Relaxed crystal structures

InGe5N7 (F-43m), relaxed in r2SCAN:
{"group": "F-43m", "cell": {"a": 8.476}, "sites": [["In", "4a", 0, 0, 0], ["Ge", "4d", 0.75, 0.75, 0.75], ["Ge", "16e", 0.371, 0.371, 0.371], ["N", "4b", 0.5, 0.5, 0.5], ["N", "24g", 0.5059, 0.25, 0.25]]}

MgGeN2 (R-3m), relaxed in r2SCAN:
{"group": "R-3m", "cell": {"a": 2.96, "c": 14.881}, "sites": [["Mg", "3a", 0, 0, 0], ["Ge", "3b", 0, 0, 0.5], ["N", "6c", 0, 0, 0.241]]}

Ge3N4 (I-42m), relaxed in r2SCAN:
{"group": "I-42m", "cell": {"a": 4.372, "c": 8.751}, "sites": [["Ge", "4d", 0, 0.5, 0.25], ["Ge", "2b", 0, 0, 0.5], ["N", "8i", 0.2331, 0.2331, 0.3685]]}
